Relaxed surfaces of SCd (P63/mmc)

Miller indices refer to the conventional cell with roughly a = 3.8 Å, c = 44.5 Å. A slab's termination, or an adsorbate's site, needn't be the most stable one. Unless it was free, the lattice is the bulk crystal's, which may come from another functional.

A (0001) slab (28 Cd and 28 S atoms), relaxed in r2SCAN+rVV10 with the first 46 atoms held:
56
Lattice="3.8196 0 0 0 6.6158 0 0 0 58.8559" pbc="T T F"
Cd 0 0 11.911
Cd 1.91 3.308 11.911
S 1.91 1.103 13.485
S 0 4.411 13.485
Cd 0 2.205 15.059
Cd 1.91 5.513 15.059
S 0 0 16.633
S 1.91 3.308 16.633
Cd 1.91 1.103 18.207
Cd 0 4.411 18.207
S 0 2.205 19.781
S 1.91 5.513 19.781
Cd 0 0 21.354
Cd 1.91 3.308 21.354
S 1.91 1.103 22.928
S 0 4.411 22.928
Cd 0 2.205 24.503
Cd 1.91 5.513 24.503
S 0 0 26.076
S 1.91 3.308 26.076
Cd 1.91 1.103 27.752
Cd 0 4.411 27.752
S 0 0 29.428
S 1.91 3.308 29.428
Cd 0 2.205 31.001
Cd 1.91 5.513 31.001
S 1.91 1.103 32.576
S 0 4.411 32.576
Cd 0 0 34.149
Cd 1.91 3.308 34.149
S 0 2.205 35.723
S 1.91 5.513 35.723
Cd 1.91 1.103 37.297
Cd 0 4.411 37.297
S 0 0 38.871
S 1.91 3.308 38.871
Cd 0 2.205 40.445
Cd 1.91 5.513 40.445
S 1.91 1.103 42.018
S 0 4.411 42.018
Cd 0 0 43.592
Cd 1.91 3.308 43.592
S 0 2.205 45.166
S 1.91 5.513 45.166
Cd 1.91 1.103 46.74
Cd 0 4.411 46.74
S 0 6.365 7.264
Cd 1.91 0.822 8.561
Cd 0 4.536 8.865
S 0 2.326 10.041
S 1.91 5.546 10.523
S 1.91 3.307 48.059
S 0 0.132 48.88
Cd 1.91 5.304 49.899
Cd 0 2.411 50.227
S 1.91 3.448 51.528

A (0001) slab (14 Cd and 14 S atoms), relaxed in r2SCAN+rVV10 with the first 22 atoms held:
28
Lattice="3.8196 0 0 -1.9098 3.3079 0 0 0 57.1797" pbc="T T F"
S 0 2.205 12.014
Cd 0 0 13.587
S 1.91 1.103 15.161
Cd 0 2.205 16.735
S 0 0 18.309
Cd 1.91 1.103 19.883
S 0 2.205 21.457
Cd 0 0 23.031
S 1.91 1.103 24.604
Cd 0 2.205 26.179
S 0 0 27.752
Cd 1.91 1.103 29.428
S 0 0 31.104
Cd 0 2.205 32.677
S 1.91 1.103 34.252
Cd 0 0 35.825
S 0 2.205 37.399
Cd 1.91 1.103 38.973
S 0 0 40.547
Cd 0 2.205 42.121
S 1.91 1.103 43.695
Cd 0 0 45.269
Cd 0 2.205 7.332
S 0 0 8.823
Cd 1.91 1.103 10.485
S 0 2.205 46.768
Cd 1.91 1.103 48.531
S 0 0 49.839

A (11-23) slab (84 Cd and 84 S atoms), relaxed in r2SCAN+rVV10 with the first 69 atoms held:
168
Lattice="6.6158 0 0 3.3079 44.8434 0 0 0 27.2109" pbc="T T F"
Cd 4.411 6.829 11.296
Cd 7.718 22.885 11.439
S 4.411 37.38 11.381
S 6.616 8.389 11.497
S 5.513 24.446 11.64
Cd 6.616 38.94 11.582
Cd 2.205 10.052 11.711
Cd 3.308 26.007 11.841
S 8.821 40.501 11.783
S 6.616 11.714 11.925
S 7.718 27.567 12.042
Cd 4.411 42.062 11.984
Cd 4.411 13.274 12.126
Cd 5.513 29.129 12.243
S 6.616 43.623 12.185
S 2.205 14.836 12.328
Cd 5.513 0.341 12.386
S 3.308 30.689 12.444
Cd 6.616 16.397 12.529
S 1.103 1.902 12.587
S 4.411 17.958 12.73
Cd 7.718 32.351 12.658
Cd 3.308 3.463 12.788
Cd 2.205 19.519 12.931
S 3.308 34.014 12.872
S 5.513 5.023 12.989
S 6.616 21.08 13.132
Cd 5.513 35.574 13.073
Cd 1.103 6.585 13.19
Cd 4.411 22.641 13.333
S 7.718 37.136 13.275
S 3.308 8.145 13.391
S 2.205 24.202 13.534
Cd 3.308 38.696 13.476
Cd 5.513 9.808 13.605
Cd 6.616 25.763 13.735
S 5.513 40.257 13.677
S 3.308 11.47 13.82
S 4.411 27.323 13.936
Cd 7.718 41.818 13.878
Cd 1.103 13.03 14.021
Cd 2.205 28.885 14.137
S 3.308 43.379 14.079
S 5.513 14.592 14.222
Cd 2.205 0.097 14.28
S 6.616 30.445 14.338
Cd 3.308 16.153 14.423
S 4.411 1.658 14.481
S 7.718 17.714 14.624
Cd 4.411 32.107 14.553
Cd 6.616 3.219 14.682
Cd 5.513 19.275 14.825
S 6.616 33.77 14.767
S 2.205 4.779 14.883
S 3.308 20.836 15.026
Cd 8.821 35.33 14.968
Cd 4.411 6.341 15.084
Cd 7.718 22.397 15.227
S 4.411 36.892 15.169
S 6.616 7.901 15.285
S 5.513 23.958 15.428
Cd 6.616 38.452 15.37
Cd 2.205 9.564 15.5
Cd 3.308 25.519 15.629
S 8.821 40.013 15.571
S 6.616 11.226 15.714
S 7.718 27.079 15.83
Cd 4.411 41.574 15.772
Cd 4.411 12.786 15.915
S 7.144 34.611 7.148
Cd 9.099 36.077 7.619
S 4.478 37.667 7.58
S 6.093 11.446 7.925
Cd 6.732 39.292 8.018
S 8.865 40.889 7.969
Cd 4.423 42.492 8.343
Cd 1.674 10.503 8.401
S 2.334 14.743 8.389
S 6.597 44.094 8.362
Cd 4.473 13.4 8.497
Cd 5.467 0.789 8.743
S 1.021 2.438 8.769
S 2.79 8.418 8.851
S 4.072 18.462 8.865
Cd 7.758 33.001 8.934
Cd 5.656 35.803 8.907
Cd 6.11 17.07 9.008
Cd 3.182 3.915 9.174
S 5.32 5.613 9.211
Cd 1.998 20.089 9.323
S 3.492 34.11 9.278
Cd 0.879 6.916 9.4
S 6.5 21.553 9.38
S 7.737 37.493 9.521
Cd 3.346 39.085 9.525
Cd 4.348 23.165 9.739
S 2.199 24.691 9.797
S 5.523 40.692 9.803
Cd 7.724 42.286 9.91
Cd 5.406 10.162 10.015
Cd 6.645 26.228 10.141
S 3.295 11.71 10.155
Cd 3.084 16.434 10.236
S 4.52 27.85 10.202
S 7.103 30.92 10.175
S 3.299 43.853 10.213
Cd 2.168 0.614 10.329
Cd 1.147 13.473 10.259
S 5.575 14.971 10.269
Cd 2.372 29.266 10.438
S 4.377 2.156 10.617
S 7.653 18.111 10.688
Cd 6.554 3.751 10.77
Cd 5.39 19.753 10.927
S 2.16 5.327 11.048
Cd 4.572 32.577 10.982
S 3.261 21.318 11.198
S 6.623 34.206 11.151
Cd 8.949 35.771 11.174
Cd 5.653 28.718 16.05
S 6.611 43.131 16.01
S 2.177 14.417 16.128
S 3.32 30.209 16.07
Cd 7.92 31.927 16.235
S 1.06 1.404 16.432
Cd 8.757 44.744 16.384
Cd 6.622 15.913 16.547
S 4.419 17.506 16.568
Cd 3.152 3.115 16.794
S 5.435 4.543 16.823
Cd 5.681 35.219 16.76
Cd 2.239 19.055 16.931
S 3.028 7.539 16.96
S 6.643 20.629 16.976
S 3.794 33.502 16.987
S 7.848 36.582 17.008
Cd 3.377 38.284 17.08
Cd 4.471 22.223 17.333
S 2.245 23.778 17.406
S 5.547 39.746 17.403
Cd 0.708 6.439 17.498
Cd 7.742 41.364 17.494
S 3.116 11.138 17.553
Cd 0.951 12.573 17.614
Cd 6.695 25.418 17.713
S 4.463 26.967 17.69
S 3.293 42.874 17.839
S 6.826 30.376 17.927
Cd 5.477 44.476 17.911
S 5.442 14.116 18.009
Cd 3.304 15.679 18.049
Cd 4.53 9.201 18.229
S 4.271 1.255 18.309
Cd 6.492 2.773 18.302
Cd 2.391 28.701 18.298
Cd 4.476 31.473 18.277
S 7.734 17.28 18.482
Cd 5.537 18.833 18.477
Cd 4.035 5.855 18.728
S 1.904 4.431 18.766
S 3.366 20.425 18.869
Cd 7.763 21.983 18.872
Cd 3.443 25.195 19.199
S 5.615 23.61 19.26
S 5.841 7.486 19.393
S 7.839 26.836 19.637
Cd 5.829 28.412 19.592
S 3.876 29.868 20.073

A (11-22) slab (84 Cd and 84 S atoms), relaxed in r2SCAN+rVV10 with the first 70 atoms held:
168
Lattice="6.6158 0 0 0 44.6396 0 0 0 27.4129" pbc="T T F"
Cd 3.308 16.962 11.4
Cd 0 39.282 11.4
S 1.103 18.53 11.534
S 2.205 40.85 11.534
Cd 5.513 20.098 11.669
Cd 4.411 42.418 11.669
S 3.308 21.666 11.804
S 0 43.986 11.804
Cd 2.205 0.914 11.938
Cd 1.103 23.234 11.938
S 4.411 2.483 12.073
S 5.513 24.802 12.073
Cd 0 4.051 12.208
Cd 3.308 26.37 12.208
S 2.205 5.618 12.342
S 1.103 27.938 12.342
Cd 4.411 7.187 12.477
Cd 5.513 29.507 12.477
S 0 8.755 12.612
S 3.308 31.074 12.612
Cd 2.205 10.425 12.755
Cd 1.103 32.744 12.755
S 0 12.095 12.898
S 3.308 34.414 12.898
Cd 4.411 13.662 13.033
Cd 5.513 35.982 13.033
S 2.205 15.231 13.168
S 1.103 37.551 13.168
Cd 0 16.798 13.302
Cd 3.308 39.118 13.302
S 4.411 18.367 13.437
S 5.513 40.686 13.437
Cd 2.205 19.935 13.572
Cd 1.103 42.254 13.572
S 0 21.503 13.706
S 3.308 43.822 13.706
Cd 5.513 0.751 13.841
Cd 4.411 23.071 13.841
S 1.103 2.319 13.976
S 2.205 24.639 13.976
Cd 3.308 3.887 14.11
Cd 0 26.207 14.11
S 5.513 5.455 14.245
S 4.411 27.775 14.245
Cd 1.103 7.024 14.38
Cd 2.205 29.344 14.38
S 3.308 8.591 14.514
S 0 30.911 14.514
Cd 5.513 10.261 14.658
Cd 4.411 32.581 14.658
S 3.308 11.931 14.801
S 0 34.251 14.801
Cd 1.103 13.498 14.936
Cd 2.205 35.818 14.936
S 5.513 15.067 15.071
S 4.411 37.387 15.071
Cd 3.308 16.635 15.205
Cd 0 38.955 15.205
S 1.103 18.203 15.34
S 2.205 40.523 15.34
Cd 5.513 19.771 15.475
Cd 4.411 42.091 15.475
S 3.308 21.339 15.609
S 0 43.659 15.609
Cd 2.205 0.588 15.744
Cd 1.103 22.907 15.744
S 4.411 2.156 15.879
S 5.513 24.475 15.879
Cd 0 3.724 16.013
Cd 3.308 26.044 16.013
S 0.577 34.737 7.132
S 4.529 37.803 7.481
Cd 2.516 36.231 7.569
S 2.293 41.026 7.695
Cd 0.126 39.451 7.826
S 0.042 44.234 7.945
Cd 4.435 42.666 8.002
S 4.397 2.743 8.208
Cd 2.191 1.177 8.27
Cd 6.548 4.31 8.542
S 2.124 5.881 8.492
S 6.409 8.919 8.835
Cd 4.222 7.413 8.872
Cd 5.706 35.973 8.854
Cd 1.18 33.224 9.009
S 6.237 12.555 9.103
S 3.515 34.358 9.322
Cd 3.374 39.305 9.345
Cd 1.518 10.716 9.368
Cd 4.166 14.066 9.414
S 2.104 15.639 9.373
S 1.15 37.736 9.403
S 5.545 40.95 9.545
Cd 1.149 42.501 9.568
Cd 6.529 17.168 9.678
S 4.387 18.704 9.691
Cd 5.524 1.029 9.846
S 3.323 44.105 9.837
Cd 2.186 20.257 9.952
S 0.009 21.833 9.965
S 1.085 2.608 10.116
Cd 3.278 4.165 10.126
Cd 4.435 23.365 10.221
S 2.249 24.983 10.232
S 5.448 5.713 10.403
S 0.5 31.236 10.365
Cd 1.037 7.281 10.455
Cd 0.073 26.474 10.494
S 4.541 28.163 10.492
S 3.197 8.922 10.663
Cd 5.323 10.603 10.655
Cd 2.377 29.54 10.677
S 3.044 12.208 10.854
Cd 0.971 13.876 10.947
Cd 4.604 32.867 11.071
Cd 2.349 36.093 11.137
S 0.006 34.563 11.155
S 5.448 15.414 11.278
S 4.42 37.748 11.324
S 2.14 5.272 16.135
S 1.112 27.578 16.089
Cd 5.657 29.232 16.276
S 3.314 30.763 16.258
Cd 1.296 32.458 16.342
Cd 4.279 6.81 16.466
S 6.352 8.477 16.559
Cd 5.685 35.785 16.736
Cd 2.015 10.083 16.758
S 6.505 11.763 16.75
S 1.233 37.162 16.921
Cd 3.381 38.851 16.919
Cd 4.345 13.405 16.958
S 2.14 14.972 17.01
S 3.808 34.089 17.048
S 5.557 40.342 17.181
Cd 1.127 41.96 17.192
Cd 6.586 16.52 17.287
S 4.392 18.077 17.297
S 3.316 43.492 17.448
Cd 5.493 0.429 17.461
Cd 2.216 19.657 17.566
S 0.015 21.22 17.576
S 1.079 1.981 17.721
Cd 3.221 3.517 17.734
Cd 4.457 22.825 17.845
S 2.237 24.375 17.867
S 5.412 5.047 18.039
Cd 0.858 6.62 17.999
Cd 4.826 9.969 18.045
S 4.458 27.59 18.01
Cd 0.066 26.021 18.068
S 0.207 30.968 18.09
S 2.929 8.131 18.31
Cd 4.488 32.101 18.404
Cd 0.914 13.272 18.541
S 3.101 11.767 18.577
Cd 2.398 29.353 18.559
S 5.432 14.805 18.921
Cd 3.24 16.375 18.871
Cd 5.499 19.509 19.142
S 1.089 17.942 19.205
Cd 1.127 22.66 19.411
S 3.35 21.091 19.468
Cd 3.433 25.874 19.587
S 5.601 24.299 19.718
Cd 5.824 29.094 19.843
S 1.221 27.522 19.932
S 3.885 30.588 20.281
